Relaxed structures from a DFT study of these cases:
- Al on Ga's site near the interface of amorphous SiO2 on amorphous InGaZnO4
- Al on Ga's site with added H near the interface of amorphous SiO2 on amorphous InGaZnO4

They can include metastable forms and reference structures, such as a clean host or a free molecule. Learned potentials proposed many of the starting structures, and made any amorphous part.

A periodic cell (AlGa19HIn20O150Si35Zn20, charge +1), relaxed in r2SCAN:
246
Lattice="11 0 0 0 11 0 0 0 26.3236" pbc="T T T"
O 6.878 4.558 0.003
Si 9.319 10.104 0.117
O 4.731 10.296 0.096
O 7.626 9.988 0.185
O 6.717 1.907 0.418
O 9.768 0.569 0.487
O 1.548 7.482 0.518
Zn 8.833 2.167 0.612
O 4.639 3.769 0.574
Zn 0.448 5.794 0.583
Ga 6.274 0.17 0.726
O 2.141 2.525 0.725
O 2.068 10.434 0.81
In 5.404 5.818 0.917
O 9.544 6.031 1.006
O 6.65 7.486 1.157
O 10.001 9.046 1.175
In 8.638 7.585 1.913
Ga 0.908 8.746 1.885
Zn 3 3.898 1.954
In 1.856 1.025 2.182
O 9.048 3.237 2.203
O 1.057 4.753 2.211
O 6.044 10.818 2.495
O 4.297 5.443 2.671
Zn 4.589 9.413 2.653
O 2.686 8.482 2.828
Ga 10.682 3.638 2.884
O 10.949 7.501 3.097
O 0.705 10.275 3.141
O 6.008 2.887 3.172
O 3.484 10.959 3.306
O 0.471 2.062 3.39
O 3.144 2.566 3.419
Zn 7.856 2.5 3.489
Zn 3.654 7.025 3.732
O 8.168 8.573 3.696
Ga 5.546 4.554 3.775
O 7.005 5.678 3.931
Zn 0.801 5.932 3.892
Zn 7.383 10.311 3.861
In 5.005 1.248 3.972
Ga 2.229 9.869 4.142
O 8.547 0.837 4.249
O 5.12 8.27 4.226
O 10.339 4.563 4.521
In 10.624 0.616 4.67
In 9.973 8.199 4.807
Zn 6.821 7.458 4.857
O 2.405 6.18 4.951
Ga 2.505 2.242 5.126
O 6.142 10.95 5.274
O 1.736 0.579 5.386
O 4.741 4.62 5.433
In 8.381 4.982 5.381
O 7.279 3.179 5.598
O 2.643 9.039 5.701
O 10.62 9.844 5.807
O 4.217 1.934 5.886
O 8.603 7.002 5.904
Zn 5.008 9.376 5.922
O 0.206 7.019 6.144
O 1.818 3.586 6.247
O 10.08 1.856 6.335
Zn 10.822 3.654 6.329
Ga 3.124 4.981 6.27
In 7.883 1.234 6.365
Ga 1.926 7.541 6.505
Ga 5.606 3.522 6.691
O 6.177 7.978 6.883
In 1.923 10.495 7.232
O 9.4 4.793 7.312
O 3.143 6.437 7.427
O 8.154 10.451 7.427
Ga 9.991 6.637 7.512
Ga 4.438 0.992 7.598
O 6.066 1.858 7.598
O 6.5 4.949 7.647
O 4.221 10.166 7.55
Zn 10.001 9.803 7.657
O 3.933 3.918 7.876
Ga 7.486 8.786 7.893
Zn 5.343 6.61 8.068
O 2.687 1.267 8.172
O 1.586 8.613 8.187
Zn 10.3 1.656 8.355
O 8.417 2.248 8.44
Ga 2.341 3.032 8.442
O 9.182 8.087 8.396
O 0.27 10.98 8.494
Ga 7.916 4.076 8.56
O 0.506 3.244 8.745
O 0.355 6.146 8.799
Ga 6.697 1.597 9.391
In 2.279 6.974 9.412
O 4.367 7.627 9.48
O 6.809 9.162 9.585
O 4.968 0.745 9.682
Ga 10.751 4.664 9.679
In 4.715 9.631 9.675
Zn 4.788 4.161 9.784
O 6.571 3.398 9.934
O 8.903 4.861 9.958
Zn 0.905 9.657 9.998
O 3.099 3.043 10.226
O 3.492 5.58 10.587
O 6.365 6.148 10.563
H 9.206 7.44 10.734
O 2.82 10.121 10.73
O 7.556 0.838 10.817
In 8.248 9.928 10.825
O 10.268 10.35 10.873
In 3.16 1.134 10.971
O 1.371 7.995 11.112
Al 7.869 5.632 11.207
O 0.55 4.941 11.336
Ga 4.827 6.745 11.304
O 9.777 2.485 11.437
Zn 2.394 4.262 11.536
O 9.026 7.002 11.585
Ga 10.612 0.89 11.881
In 7.754 2.643 11.875
O 1.304 1.588 11.996
O 4.764 8.509 12.028
O 5.72 2.508 12.377
In 0.329 6.814 12.478
Zn 10.583 3.809 12.622
O 7.651 4.623 12.609
In 2.739 8.969 12.712
O 7.611 9.454 12.746
O 3.633 1.064 13.058
O 4.611 5.702 13.086
O 9.923 0.026 13.436
O 2.265 6.874 13.431
Si 5.132 1.506 13.547
O 2.478 4.174 13.466
Zn 8.535 7.92 13.525
Ga 5.778 9.176 13.499
O 5.981 0.108 13.645
O 10.401 8.357 13.62
O 10.249 5.475 13.664
O 1.367 10.116 13.756
Zn 7.935 0.154 13.863
In 5.968 4.193 13.921
Si 3.18 5.608 13.919
In 1.95 2.043 14.011
O 8.242 2.075 14.035
O 10.883 2.663 14.141
Si 10.836 9.842 14.138
O 6.715 7.745 14.355
O 4.116 9.201 14.501
O 5.108 2.492 14.801
Si 9.501 2.525 14.99
Si 9.784 5.432 15.219
O 8.689 6.635 15.424
O 6.391 5.298 15.53
O 3.467 5.623 15.503
O 9.121 4 15.558
Si 7.037 6.729 15.613
O 10.351 9.945 15.697
O 2.128 2.039 15.986
O 0.078 5.671 16.134
Si 4.077 9.687 16.071
O 9.782 1.5 16.202
O 5.407 10.586 16.262
O 7.913 10.767 16.422
O 2.765 10.53 16.462
Si 9.528 10.967 16.648
Si 3.625 5.105 17.039
O 6.659 7.436 17.008
Si 2.491 0.999 17.138
O 4.428 3.728 17.081
O 4.225 8.461 17.099
Si 6.532 0.176 17.237
O 6.338 1.773 17.399
O 2.124 4.95 17.645
Si 0.605 5.505 17.646
Si 5.28 7.507 17.87
O 3.811 1.398 18.009
Si 4.988 2.51 17.955
O 4.495 6.109 17.971
O 1.28 0.9 18.202
O 9.935 10.732 18.179
O 0.572 6.996 18.281
O 10.612 4.535 18.485
O 6.502 10.514 18.712
Si 10.932 0.695 19.041
O 10.09 2.059 19.264
O 5.768 8.072 19.316
O 5.375 3.069 19.432
O 2.608 8.097 19.599
Si 1.159 7.379 19.725
Si 10.356 3.565 19.758
Si 5.887 9.599 19.894
O 4.354 9.956 20.301
O 3.136 4.013 20.415
O 0.284 0.03 20.459
O 0.174 8.396 20.505
O 1.341 6.018 20.567
O 0.67 3.499 20.685
Si 4.714 3.845 20.671
O 9.126 4.104 20.69
O 5.283 5.354 20.872
Si 3.343 8.825 20.855
Si 1.789 4.566 21.087
Si 0.621 9.725 21.334
O 6.73 9.776 21.253
O 4.065 7.66 21.739
O 2.196 9.586 21.702
O 4.95 3.01 22.035
Si 5.03 6.406 22.074
Si 8.826 3.969 22.275
O 6.492 6.97 22.427
O 7.533 3.047 22.532
O 1.945 4.706 22.683
O 10.842 9.824 22.725
Si 6.758 10.371 22.78
O 6.077 0.836 22.872
O 8.912 8.049 22.867
Si 6.106 2.434 22.999
O 10.156 3.42 23.01
O 8.553 5.416 23.02
O 8.339 10.615 23.093
Si 7.865 6.888 23.229
O 4.39 5.569 23.338
Si 9.445 9.492 23.418
O 6.092 9.379 23.848
Si 2.937 5.057 23.892
O 5.775 2.89 24.525
Si 10.566 3.434 24.58
O 2.368 6.34 24.724
O 0.737 2.347 24.818
O 2.976 3.695 24.79
O 7.582 6.924 24.839
O 9.707 9.463 25.005
O 2.991 0.924 25.143
O 2.825 9.087 25.08
O 10.903 4.925 25.18
O 9.132 3.167 25.336
Si 2.244 2.373 25.428
In 8.707 5.269 25.637
In 6.196 8.459 25.639
Si 2.749 7.573 25.706
Si 3.136 10.473 25.905
Si 5.944 3.222 26.096
O 4.307 7.293 26.189

A periodic cell (AlGa19HIn20O150Si35Zn20, charge +1), relaxed in r2SCAN:
246
Lattice="11 0 0 0 11 0 0 0 26.3236" pbc="T T T"
Si 9.323 10.101 0.119
O 4.738 10.289 0.087
O 7.63 9.981 0.19
O 6.724 1.904 0.416
O 9.771 0.562 0.506
O 1.544 7.476 0.512
Zn 8.84 2.164 0.606
O 4.644 3.757 0.576
Zn 0.443 5.787 0.586
Ga 6.278 0.166 0.722
O 2.146 2.517 0.726
O 2.079 10.427 0.807
In 5.398 5.809 0.911
O 9.536 6.026 0.994
O 6.626 7.488 1.155
O 10.004 9.035 1.17
In 8.618 7.582 1.879
Ga 0.906 8.729 1.881
Zn 2.998 3.887 1.957
In 1.862 1.011 2.178
O 9.057 3.241 2.195
O 1.059 4.744 2.212
O 6.038 10.812 2.491
Zn 4.589 9.399 2.645
O 4.292 5.427 2.671
O 2.693 8.467 2.823
Ga 10.692 3.625 2.884
O 10.962 7.482 3.086
O 0.706 10.256 3.137
O 6.008 2.868 3.174
O 3.486 10.945 3.312
O 0.474 2.043 3.38
O 3.144 2.553 3.427
Zn 7.856 2.494 3.459
Zn 3.655 7.011 3.728
O 8.163 8.572 3.659
Ga 5.544 4.536 3.77
Zn 7.397 10.312 3.835
O 7.005 5.653 3.903
Zn 0.799 5.918 3.902
In 5.009 1.231 3.978
Ga 2.229 9.852 4.136
O 8.541 0.847 4.236
O 5.123 8.257 4.22
O 10.355 4.532 4.532
In 10.617 0.613 4.66
Zn 6.833 7.444 4.813
In 9.965 8.187 4.776
O 2.413 6.154 4.954
Ga 2.508 2.202 5.129
O 6.172 10.939 5.273
O 1.718 0.55 5.392
O 4.754 4.601 5.439
In 8.396 4.965 5.354
O 7.278 3.187 5.615
O 2.642 9.024 5.694
O 8.596 6.979 5.842
O 10.514 9.853 5.784
O 4.213 1.884 5.889
Zn 5.031 9.377 5.908
O 0.215 7.018 6.111
O 1.812 3.55 6.249
O 10.055 1.832 6.341
Ga 3.122 4.94 6.254
In 7.876 1.225 6.358
Zn 10.805 3.63 6.366
Ga 1.934 7.523 6.501
Ga 5.631 3.523 6.709
O 6.188 7.983 6.863
In 1.953 10.471 7.241
O 9.385 4.807 7.32
O 3.187 6.418 7.407
Ga 10.017 6.632 7.493
Ga 4.471 0.963 7.617
O 6.083 1.86 7.605
Zn 9.966 9.841 7.644
O 4.252 10.134 7.559
O 8.078 10.504 7.568
O 6.46 4.964 7.708
O 3.915 3.88 7.853
Zn 5.225 6.617 7.918
Ga 7.489 8.771 7.895
O 2.712 1.231 8.186
O 1.627 8.58 8.173
O 9.204 8.105 8.287
Zn 10.285 1.631 8.375
Ga 2.314 2.994 8.403
O 8.433 2.288 8.467
O 0.281 10.964 8.469
Ga 7.911 4.113 8.607
O 0.484 3.232 8.706
O 0.418 6.109 8.733
Ga 6.782 1.54 9.386
In 2.31 6.949 9.418
O 4.413 7.581 9.497
O 5.025 0.703 9.677
Zn 4.76 4.029 9.738
Ga 10.761 4.671 9.657
O 6.854 8.933 9.666
In 4.737 9.599 9.708
O 6.571 3.379 9.932
O 8.921 4.943 9.976
Zn 0.925 9.635 9.988
O 3.065 3.014 10.196
H 6.701 7.414 10.307
O 3.591 5.512 10.568
O 2.838 10.108 10.714
O 7.644 0.739 10.798
O 6.56 6.528 10.764
In 8.354 9.75 10.885
O 10.325 10.346 10.869
In 3.151 1.114 10.955
O 1.417 7.986 11.084
O 0.578 4.955 11.294
Al 8.105 5.799 11.337
O 9.792 2.51 11.419
Ga 4.774 6.719 11.404
Zn 2.4 4.247 11.527
O 9.098 7.17 11.742
In 7.765 2.64 11.83
Ga 10.605 0.898 11.865
O 1.298 1.605 11.972
O 4.746 8.509 12.041
O 5.742 2.487 12.352
In 0.192 6.888 12.38
O 7.605 4.639 12.538
Zn 10.666 3.801 12.615
In 2.709 8.954 12.747
O 7.608 9.465 12.797
O 3.637 1.071 13.028
O 4.604 5.7 13.086
O 9.927 0.04 13.424
O 2.236 6.853 13.374
Si 5.133 1.507 13.528
O 2.482 4.151 13.45
Zn 8.566 7.904 13.533
Ga 5.775 9.184 13.524
O 5.966 0.11 13.658
O 10.313 5.447 13.655
O 10.47 8.39 13.723
Zn 7.931 0.171 13.825
O 1.389 10.211 13.758
In 5.998 4.182 13.914
Si 3.142 5.601 13.905
In 1.937 1.977 14.002
O 8.233 2.094 14.007
O 10.883 2.639 14.14
Si 10.862 9.893 14.166
O 6.677 7.759 14.383
O 4.092 9.207 14.509
O 5.104 2.503 14.774
Si 9.488 2.539 14.975
Si 9.798 5.441 15.188
O 8.686 6.639 15.366
O 9.112 4.02 15.525
O 6.388 5.297 15.52
O 3.445 5.626 15.488
Si 7.035 6.73 15.605
O 10.399 10.038 15.726
O 2.134 2.007 15.975
O 0.062 5.687 16.142
Si 4.071 9.679 16.083
O 9.732 1.551 16.223
O 5.394 10.587 16.265
O 7.909 10.77 16.427
O 2.757 10.503 16.506
Si 9.515 0.011 16.664
Si 3.614 5.105 17.024
O 6.686 7.4 17.028
Si 2.482 0.988 17.148
O 4.408 3.721 17.063
O 4.249 8.442 17.091
Si 6.525 0.177 17.234
O 6.323 1.774 17.394
O 2.115 4.956 17.64
Si 0.598 5.516 17.646
Si 4.973 2.512 17.947
Si 5.297 7.487 17.87
O 3.798 1.4 18.019
O 4.495 6.095 17.962
O 1.261 0.919 18.205
O 9.907 10.767 18.198
O 0.575 7.005 18.287
O 10.606 4.549 18.492
O 6.496 10.513 18.71
Si 10.919 0.715 19.054
O 10.079 2.078 19.288
O 5.769 8.063 19.317
O 5.368 3.084 19.419
O 2.614 8.1 19.605
Si 1.162 7.388 19.729
Si 10.351 3.585 19.766
Si 5.891 9.592 19.89
O 4.362 9.954 20.308
O 3.135 4.027 20.412
O 0.286 0.046 20.468
O 0.178 8.411 20.503
O 1.339 6.033 20.582
O 0.668 3.513 20.688
Si 4.713 3.853 20.663
O 9.126 4.133 20.702
O 5.285 5.361 20.871
Si 3.348 8.828 20.86
Si 1.789 4.577 21.087
O 6.74 9.766 21.247
Si 0.626 9.737 21.334
O 4.067 7.664 21.749
O 2.201 9.594 21.704
O 4.952 3.015 22.026
Si 5.032 6.408 22.076
Si 8.827 3.977 22.284
O 6.496 6.967 22.433
O 7.534 3.056 22.536
O 1.948 4.7 22.685
O 10.848 9.828 22.727
O 6.082 0.837 22.85
Si 6.763 10.371 22.769
O 8.917 8.051 22.872
Si 6.105 2.435 22.989
O 10.159 3.421 23.01
O 8.555 5.417 23.051
O 8.343 10.618 23.089
Si 7.867 6.895 23.239
O 4.393 5.568 23.341
Si 9.45 9.497 23.416
O 6.094 9.386 23.843
Si 2.939 5.054 23.892
O 5.771 2.874 24.52
Si 10.572 3.428 24.579
O 2.363 6.338 24.718
O 0.742 2.34 24.817
O 2.978 3.695 24.794
O 7.582 6.937 24.849
O 9.713 9.475 25.003
O 2.997 0.921 25.14
O 2.826 9.082 25.075
O 10.908 4.916 25.184
O 9.136 3.157 25.331
Si 2.249 2.37 25.427
In 8.707 5.261 25.621
In 6.182 8.46 25.632
Si 2.744 7.568 25.7
Si 3.141 10.468 25.898
Si 5.945 3.215 26.088
O 4.3 7.285 26.185
O 6.876 4.555 26.311

A periodic cell (AlGa19HIn20O150Si35Zn20, charge +1), relaxed in r2SCAN:
246
Lattice="11 0 0 0 11 0 0 0 26.3236" pbc="T T T"
Si 9.328 10.098 0.112
O 4.748 10.297 0.087
O 7.635 9.983 0.187
O 6.734 1.906 0.415
O 9.779 0.565 0.469
O 1.56 7.483 0.514
Zn 8.852 2.164 0.6
O 4.652 3.761 0.576
Zn 0.459 5.795 0.583
Ga 6.288 0.17 0.728
O 2.162 2.521 0.731
O 2.089 10.432 0.812
In 5.415 5.812 0.919
O 9.553 6.034 0.997
O 6.652 7.485 1.156
O 10.014 9.047 1.174
In 8.643 7.586 1.901
Ga 0.926 8.743 1.884
Zn 3.015 3.894 1.967
In 1.885 1.019 2.188
O 9.07 3.243 2.187
O 1.077 4.752 2.205
O 6.058 10.819 2.497
O 4.314 5.431 2.677
Zn 4.613 9.409 2.664
O 2.711 8.478 2.826
Ga 10.707 3.632 2.873
O 10.973 7.495 3.087
O 0.729 10.269 3.144
O 6.024 2.874 3.18
O 3.504 10.958 3.318
O 0.483 2.049 3.369
O 3.164 2.568 3.447
Zn 7.873 2.489 3.455
Zn 3.678 7.02 3.731
O 8.179 8.574 3.68
Ga 5.566 4.543 3.782
O 7.027 5.662 3.914
Zn 0.819 5.931 3.896
Zn 7.406 10.313 3.855
In 5.025 1.242 3.995
Ga 2.25 9.859 4.142
O 8.563 0.847 4.24
O 5.142 8.262 4.228
O 10.374 4.546 4.516
In 10.645 0.624 4.666
Zn 6.845 7.445 4.844
In 9.985 8.198 4.789
O 2.432 6.167 4.948
Ga 2.542 2.234 5.158
O 6.17 10.942 5.276
O 1.752 0.582 5.41
O 4.78 4.615 5.45
In 8.415 4.96 5.359
O 7.292 3.185 5.616
O 2.669 9.039 5.7
O 10.582 9.857 5.784
O 4.247 1.92 5.927
O 8.623 6.973 5.86
Zn 5.032 9.375 5.927
O 0.23 7.02 6.112
O 10.097 1.865 6.329
O 1.852 3.583 6.276
Zn 10.85 3.66 6.337
Ga 3.158 4.981 6.27
In 7.906 1.242 6.357
Ga 1.945 7.54 6.499
Ga 5.636 3.515 6.721
O 6.204 7.978 6.872
O 9.422 4.791 7.311
In 1.985 10.498 7.251
O 3.188 6.448 7.414
Ga 10.011 6.641 7.486
O 8.136 10.501 7.489
O 6.123 1.854 7.628
Zn 10.004 9.841 7.641
O 4.247 10.164 7.564
Ga 4.495 0.987 7.659
O 6.499 4.926 7.728
O 3.971 3.927 7.892
Ga 7.5 8.8 7.894
Zn 5.33 6.622 8.036
O 2.736 1.27 8.248
O 1.609 8.607 8.168
Zn 10.346 1.659 8.347
O 9.211 8.118 8.297
O 8.479 2.254 8.474
Ga 2.381 3.055 8.45
O 0.308 10.984 8.475
Ga 7.941 4.068 8.604
O 0.401 6.14 8.747
O 0.541 3.248 8.761
Ga 6.822 1.492 9.405
In 2.297 6.979 9.404
O 4.39 7.624 9.483
O 6.838 9.081 9.607
O 5.037 0.72 9.694
Ga 10.766 4.689 9.65
In 4.762 9.618 9.716
Zn 4.876 4.166 9.797
O 8.925 4.956 9.946
O 6.641 3.308 9.992
Zn 0.909 9.634 9.972
O 3.147 3.064 10.241
O 3.495 5.587 10.572
O 6.327 6.04 10.616
O 2.827 10.099 10.707
O 7.652 0.71 10.86
In 3.095 1.12 10.871
In 8.334 9.665 10.895
O 10.297 10.317 10.86
Al 7.961 5.891 11.132
O 1.37 7.994 11.094
O 0.548 4.976 11.313
Ga 4.809 6.746 11.301
O 9.776 2.523 11.444
Zn 2.413 4.292 11.528
O 8.955 7.23 11.675
Ga 10.562 0.878 11.827
In 7.759 2.623 11.839
O 1.257 1.599 11.956
O 4.745 8.493 12.044
In 0.113 6.886 12.344
O 5.778 2.602 12.499
Zn 10.791 3.744 12.611
O 7.729 4.752 12.573
In 2.684 8.93 12.712
O 7.571 9.475 12.829
O 3.628 1.079 12.936
O 4.508 5.695 13.106
H 8.508 4.898 13.152
O 9.91 0.043 13.416
O 2.129 6.865 13.424
Si 5.083 1.498 13.538
O 2.389 4.16 13.461
Zn 8.512 7.905 13.529
Ga 5.756 9.175 13.521
O 10.148 5.431 13.634
O 5.943 0.13 13.652
O 10.41 8.38 13.69
O 1.364 10.184 13.747
Zn 7.914 0.192 13.795
Si 3.049 5.615 13.916
In 1.936 1.92 13.986
O 8.236 2.116 14.017
In 5.728 4.17 14.018
Si 10.832 9.879 14.145
O 10.893 2.647 14.167
O 6.661 7.718 14.385
O 4.081 9.208 14.497
O 4.896 2.434 14.821
Si 9.495 2.533 14.991
Si 9.787 5.438 15.227
O 8.686 6.638 15.438
O 6.45 5.243 15.506
O 3.417 5.6 15.496
O 9.121 4.009 15.566
Si 7.031 6.707 15.616
O 10.373 10.009 15.708
O 2.081 1.989 15.965
O 0.096 5.673 16.113
Si 4.059 9.671 16.073
O 9.731 1.527 16.223
O 5.392 10.564 16.265
O 7.899 10.757 16.435
O 2.749 10.501 16.49
Si 9.507 10.987 16.659
Si 3.586 5.093 17.039
O 6.644 7.361 17.032
Si 2.464 0.981 17.137
O 4.422 3.733 17.063
O 4.221 8.43 17.077
Si 6.516 0.168 17.233
O 6.311 1.768 17.375
Si 0.589 5.499 17.642
O 2.095 4.913 17.656
Si 4.966 2.507 17.942
Si 5.259 7.483 17.875
O 3.783 1.406 17.998
O 4.448 6.097 17.977
O 1.261 0.898 18.212
O 9.91 10.745 18.191
O 0.575 6.991 18.271
O 10.577 4.545 18.474
O 6.482 10.52 18.715
Si 10.912 0.699 19.051
O 10.075 2.067 19.271
O 5.747 8.07 19.31
O 5.359 3.068 19.416
O 2.606 8.101 19.591
Si 1.158 7.381 19.716
Si 10.341 3.575 19.754
Si 5.875 9.596 19.892
O 4.346 9.958 20.305
O 3.133 4.012 20.422
O 0.267 0.035 20.469
O 0.169 8.4 20.488
O 1.343 6.026 20.565
O 0.665 3.513 20.667
Si 4.713 3.842 20.665
O 9.12 4.115 20.696
O 5.283 5.352 20.858
Si 3.337 8.823 20.852
Si 1.785 4.571 21.085
O 6.725 9.764 21.247
Si 0.613 9.723 21.33
O 4.062 7.656 21.731
O 2.187 9.581 21.698
O 4.964 3.007 22.025
Si 5.027 6.401 22.064
Si 8.83 3.965 22.282
O 6.49 6.96 22.422
O 7.545 3.033 22.537
O 1.934 4.704 22.683
O 10.84 9.809 22.725
Si 6.758 10.362 22.774
O 6.078 0.828 22.864
O 8.909 8.038 22.861
Si 6.112 2.426 22.996
O 10.169 3.422 23.006
O 8.547 5.407 23.035
O 8.339 10.604 23.087
Si 7.86 6.882 23.23
O 4.385 5.56 23.323
Si 9.442 9.479 23.414
O 6.093 9.37 23.843
Si 2.934 5.056 23.888
O 5.778 2.88 24.522
Si 10.579 3.435 24.578
O 2.373 6.345 24.715
O 0.747 2.347 24.825
O 2.98 3.698 24.791
O 7.579 6.924 24.84
O 9.704 9.448 25.001
O 3.001 0.925 25.142
O 2.84 9.087 25.078
O 10.914 4.926 25.178
O 9.142 3.168 25.326
Si 2.255 2.373 25.433
In 8.716 5.268 25.631
In 6.196 8.459 25.64
Si 2.76 7.572 25.702
Si 3.152 10.473 25.903
Si 5.954 3.218 26.092
O 4.315 7.284 26.185
O 6.886 4.555 26.316

A periodic cell (AlGa19HIn20O150Si35Zn20, charge +1), relaxed in r2SCAN:
246
Lattice="11 0 0 0 11 0 0 0 26.3236" pbc="T T T"
O 6.876 4.563 0.009
Si 9.321 10.104 0.115
O 4.724 10.298 0.138
O 7.626 9.986 0.179
O 6.716 1.913 0.411
O 9.76 0.569 0.492
O 1.554 7.483 0.539
Zn 8.84 2.17 0.621
O 4.642 3.773 0.599
Zn 0.459 5.795 0.59
Ga 6.283 0.175 0.728
O 2.159 2.513 0.755
O 2.063 10.424 0.831
In 5.418 5.821 0.944
O 9.556 6.036 1.019
O 6.658 7.494 1.181
O 10.009 9.051 1.177
In 8.653 7.588 1.928
Ga 0.928 8.763 1.892
Zn 3.031 3.891 1.98
In 1.892 1.019 2.215
O 9.084 3.256 2.199
O 1.088 4.752 2.213
O 6.076 10.822 2.501
O 4.337 5.435 2.707
Zn 4.619 9.411 2.657
O 2.716 8.482 2.838
Ga 10.715 3.64 2.897
O 10.974 7.516 3.112
O 6.05 2.884 3.195
O 0.745 10.283 3.16
O 3.518 10.956 3.331
O 0.498 2.062 3.397
Zn 7.9 2.501 3.47
O 3.194 2.567 3.463
Zn 3.69 7.028 3.744
O 8.192 8.555 3.719
Ga 5.592 4.549 3.807
Zn 0.84 5.943 3.869
Zn 7.421 10.297 3.85
In 5.054 1.237 3.987
O 7.057 5.666 3.961
O 8.587 0.832 4.215
O 5.156 8.268 4.231
Ga 2.263 9.853 4.159
O 10.377 4.581 4.531
In 10.666 0.614 4.676
In 9.989 8.181 4.837
O 2.434 6.175 4.944
Zn 6.841 7.439 4.884
Ga 2.601 2.231 5.18
O 6.187 10.929 5.279
O 1.792 0.59 5.421
In 8.418 4.987 5.437
O 4.807 4.626 5.473
O 7.317 3.179 5.629
O 2.705 9.019 5.713
O 10.701 9.831 5.785
O 4.322 1.929 5.94
Zn 5.027 9.34 5.942
O 8.619 7.011 5.957
O 0.205 7.008 6.186
In 7.889 1.218 6.305
O 10.079 1.917 6.287
O 1.899 3.571 6.295
Zn 10.894 3.708 6.322
Ga 3.184 5 6.272
Ga 1.922 7.537 6.508
Ga 5.671 3.519 6.744
O 6.219 7.952 6.9
In 2.066 10.5 7.25
O 8.284 10.464 7.304
O 9.458 4.79 7.35
O 3.004 6.373 7.458
Ga 10.028 6.644 7.598
O 4.299 10.178 7.575
Ga 4.573 0.997 7.672
O 6.228 1.832 7.677
O 6.629 4.927 7.689
Zn 10.114 9.817 7.651
Ga 7.542 8.862 7.783
O 4.044 3.895 7.902
O 2.806 1.278 8.236
Zn 10.446 1.666 8.212
O 1.618 8.627 8.185
O 0.386 0.02 8.445
Ga 2.407 3.052 8.421
Zn 5.739 6.626 8.367
O 9.208 8.152 8.412
Ga 8.011 4.043 8.617
O 8.599 2.23 8.659
O 0.575 3.28 8.733
O 0.343 6.171 8.909
In 2.335 6.955 9.398
Ga 6.843 1.48 9.535
O 4.408 7.638 9.458
O 6.871 9.25 9.473
O 5.072 0.732 9.729
In 4.794 9.621 9.733
Zn 4.847 4.071 9.791
Ga 10.809 4.64 9.77
O 6.639 3.351 9.945
Zn 0.991 9.625 9.928
O 8.95 4.873 10.03
H 9.408 2.273 10.21
O 3.113 3.055 10.239
O 6.455 6.29 10.446
O 3.623 5.56 10.538
In 8.483 9.169 10.744
O 2.87 10.109 10.714
O 10.277 10.187 10.708
In 3.157 1.129 10.901
O 7.712 0.82 11.04
O 9.813 2.439 11.099
O 1.436 8.002 11.076
Al 7.962 5.818 11.208
Ga 4.874 6.767 11.287
O 0.629 4.949 11.392
Zn 2.539 4.327 11.542
Ga 10.535 0.77 11.637
O 8.999 7.199 11.615
O 1.24 1.376 11.876
In 7.741 2.85 11.855
O 4.764 8.517 12.012
O 5.659 2.586 12.339
In 0.153 6.924 12.293
O 7.534 4.794 12.575
O 7.526 9.344 12.604
In 2.72 8.968 12.691
O 3.606 1.073 12.996
Zn 7.85 0.241 13.056
Zn 0.389 4.062 13.144
O 4.542 5.794 13.085
O 9.882 0.032 13.244
O 2.166 7.01 13.438
O 5.943 0.136 13.541
Si 5.101 1.544 13.5
O 2.365 4.353 13.462
Zn 8.467 7.884 13.546
Ga 5.757 9.226 13.49
O 10.36 8.397 13.599
O 10.308 5.577 13.685
O 8.208 2.086 13.819
O 1.294 10.189 13.797
In 5.872 4.244 13.915
Si 3.098 5.766 13.92
In 1.731 1.344 13.965
O 10.849 2.514 14.021
Si 10.711 9.886 14.08
O 6.643 7.85 14.452
O 4.052 9.278 14.471
O 5.121 2.496 14.778
Si 9.42 2.499 14.828
Si 9.727 5.46 15.19
O 9.083 3.994 15.373
O 8.62 6.649 15.386
O 6.314 5.348 15.517
O 3.399 5.747 15.505
Si 6.97 6.772 15.642
O 10.209 10.021 15.611
O 2.104 1.959 15.823
O 9.609 1.526 16.097
Si 4.036 9.718 16.059
O 10.969 5.643 16.182
O 5.328 10.661 16.25
O 2.701 10.516 16.494
Si 9.406 0.008 16.619
O 7.822 10.728 16.602
O 4.382 3.795 17.015
Si 3.563 5.166 17.02
Si 2.45 1.034 17.082
O 6.644 7.4 17.087
O 4.225 8.473 17.054
Si 6.434 0.225 17.273
O 6.288 1.834 17.387
O 2.067 4.949 17.624
Si 0.543 5.486 17.672
O 3.756 1.473 17.942
Si 4.935 2.582 17.905
Si 5.236 7.528 17.892
O 4.413 6.147 17.994
O 1.238 1.055 18.145
O 9.971 10.77 18.102
O 0.513 6.974 18.312
O 10.579 4.503 18.523
O 6.291 10.613 18.768
Si 10.928 0.722 18.998
O 10.038 2.039 19.313
O 5.677 8.123 19.338
O 5.3 3.137 19.39
O 2.534 8.069 19.654
Si 10.324 3.543 19.799
Si 1.077 7.362 19.763
Si 5.763 9.644 19.936
O 0.353 0.007 20.371
O 3.096 4.07 20.443
O 4.235 9.958 20.388
O 0.083 8.39 20.516
O 1.234 6.009 20.623
O 0.644 3.473 20.721
Si 4.677 3.88 20.663
O 9.098 4.099 20.725
O 5.269 5.377 20.882
Si 3.259 8.792 20.921
Si 1.736 4.568 21.127
Si 0.555 9.727 21.318
O 6.637 9.8 21.282
O 4.015 7.64 21.788
O 2.097 9.514 21.781
O 4.938 3.023 22.011
Si 5.004 6.402 22.102
Si 8.801 3.963 22.308
O 6.461 6.975 22.466
O 7.513 3.034 22.566
O 1.909 4.698 22.723
O 10.72 9.926 22.662
Si 6.661 10.376 22.815
O 5.997 0.849 22.908
O 8.879 8.06 22.875
Si 6.066 2.447 23.007
O 10.139 3.419 23.034
O 8.527 5.415 23.048
Si 7.844 6.89 23.249
O 8.235 10.611 23.159
O 4.373 5.542 23.355
Si 9.382 9.516 23.42
Si 2.92 5.045 23.918
O 5.986 9.382 23.877
O 5.738 2.917 24.531
Si 10.562 3.436 24.601
O 2.965 3.686 24.819
O 2.368 6.333 24.752
O 0.726 2.346 24.855
O 7.58 6.937 24.862
O 9.713 9.476 24.996
O 2.832 9.08 25.101
O 2.981 0.915 25.164
O 10.903 4.929 25.193
O 9.125 3.178 25.353
Si 2.237 2.364 25.456
In 8.708 5.278 25.655
Si 2.755 7.568 25.728
In 6.186 8.457 25.658
Si 3.135 10.466 25.927
Si 5.936 3.231 26.101
O 4.31 7.287 26.215
